Relaxed crystal structures

Mg6GeO8 (Fm-3m), relaxed in HSE06:
{"group": "Fm-3m", "cell": {"a": 8.383}, "sites": [["Mg", "24d", 0, 0.25, 0.25], ["Ge", "4a", 0, 0, 0], ["O", "8c", 0.25, 0.25, 0.25], ["O", "24e", 0.2268, 0, 0]]}

GeO (P212121), relaxed in HSE06:
{"group": "P2_12_12_1", "cell": {"a": 4.671, "b": 5.052, "c": 10.69}, "sites": [["Ge", "4a", 0.1035, 0.0027, 0.4855], ["Ge", "4a", 0.2211, 0.7213, 0.755], ["O", "4a", 0.0165, 0.5286, 0.1888], ["O", "4a", 0.2183, 0.6633, 0.9364]]}

Mg2Ge3O8 (C2/m), relaxed in HSE06:
{"group": "C2/m", "cell": {"a": 9.915, "b": 5.685, "c": 4.878, "beta": 102.75}, "sites": [["Mg", "4i", 0.2878, 0, 0.8952], ["Ge", "2a", 0, 0, 0], ["Ge", "4h", 0, 0.26, 0.5], ["O", "4i", 0.099, 0, 0.3728], ["O", "4i", 0.3952, 0, 0.5992], ["O", "8j", 0.1132, 0.2256, 0.8697]]}
